Relaxed surfaces of HfNb2C2 (R-3m)

Miller indices refer to the conventional cell with roughly a = 3.2 Å, c = 22.4 Å. A slab's termination, or an adsorbate's site, needn't be the most stable one. Unless it was free, the lattice is the bulk crystal's, which may come from another functional.

A (01-15) slab (8 C, 4 Hf and 8 Nb atoms), relaxed in r2SCAN:
20
Lattice="3.1925 0 0 1.5962 8.9089 0 0 0 22.5894" pbc="T T F"
C 3.187 4.9 7.615
C 3.191 1.535 7.741
Nb 1.59 6.297 7.691
Hf 1.593 3.217 7.787
Nb 1.595 0.122 8.06
Nb 3.187 4.912 9.917
C 1.593 3.425 10.022
Hf 3.191 1.782 10.138
C 1.597 0.106 10.179
Nb 1.599 7.498 10.354
Nb 1.593 3.499 12.236
C 3.192 1.982 12.41
Hf 1.598 0.305 12.452
C 1.6 7.572 12.568
Nb 3.198 6.084 12.672
Nb 3.193 1.966 14.529
C 1.598 0.553 14.849
Hf 1.6 7.78 14.802
Nb 1.602 4.699 14.898
C 3.198 6.096 14.975

A (01-15) slab with O added as an adsorbate (16 C, 8 Hf, 16 Nb and 1 O atoms), relaxed in r2SCAN with the first 20 atoms held:
41
Lattice="6.3849 0 0 1.5962 8.9089 0 0 0 22.5894" pbc="T T F"
C 3.187 4.9 6.365
C 6.38 4.9 6.365
Nb 1.59 6.297 6.441
Nb 4.783 6.297 6.441
C 3.191 1.535 6.491
C 6.383 1.535 6.491
Hf 1.593 3.217 6.537
Hf 4.785 3.217 6.537
Nb 1.595 0.122 6.81
Nb 4.788 0.122 6.81
Nb 3.187 4.912 8.667
Nb 6.379 4.912 8.667
C 1.593 3.425 8.772
C 4.785 3.425 8.772
C 1.597 0.106 8.929
C 4.789 0.106 8.929
Hf 3.191 1.782 8.888
Hf 6.383 1.782 8.888
Nb 1.599 7.498 9.104
Nb 4.792 7.498 9.104
Nb 1.597 3.501 10.997
Nb 4.78 3.504 10.996
Hf 1.601 0.308 11.194
Hf 4.786 0.309 11.193
C 3.192 1.975 11.163
C 6.385 1.982 11.159
C 1.592 7.569 11.32
C 4.795 7.572 11.321
Nb 3.198 6.078 11.429
Nb 6.388 6.074 11.435
Nb 6.387 1.957 13.247
Nb 3.194 1.994 13.327
Hf 1.587 7.778 13.544
Hf 4.799 7.784 13.545
C 1.6 0.564 13.574
C 4.788 0.565 13.562
Nb 1.639 4.707 13.706
Nb 4.751 4.703 13.704
C 3.192 6.191 13.651
C 6.387 6.13 13.759
O 3.187 3.566 14.569

A (01-15) slab with O added as an adsorbate (16 C, 8 Hf, 16 Nb and 1 O atoms), relaxed in r2SCAN with the first 20 atoms held:
41
Lattice="6.3849 0 0 1.5962 8.9089 0 0 0 22.5894" pbc="T T F"
C 3.187 4.9 6.365
C 6.38 4.9 6.365
Nb 1.59 6.297 6.441
Nb 4.783 6.297 6.441
C 3.191 1.535 6.491
C 6.383 1.535 6.491
Hf 1.593 3.217 6.537
Hf 4.785 3.217 6.537
Nb 1.595 0.122 6.81
Nb 4.788 0.122 6.81
Nb 3.187 4.912 8.667
Nb 6.379 4.912 8.667
C 1.593 3.425 8.772
C 4.785 3.425 8.772
C 1.597 0.106 8.929
C 4.789 0.106 8.929
Hf 3.191 1.782 8.888
Hf 6.383 1.782 8.888
Nb 1.599 7.498 9.104
Nb 4.792 7.498 9.104
Nb 1.59 3.485 11.001
Nb 4.783 3.469 10.993
Hf 1.597 0.296 11.195
Hf 4.791 0.308 11.212
C 3.19 1.973 11.189
C 6.386 1.969 11.19
C 1.597 7.565 11.307
C 4.792 7.574 11.307
Nb 3.204 6.074 11.392
Nb 6.388 6.081 11.393
Nb 3.129 1.946 13.341
Nb 6.441 1.94 13.342
C 1.602 0.432 13.523
Nb 4.791 4.74 13.544
Hf 1.591 7.756 13.525
Hf 4.799 7.774 13.54
C 4.787 0.542 13.586
Nb 1.6 4.67 13.677
C 3.188 6.097 13.702
C 6.399 6.086 13.71
O 1.591 2.951 14.553
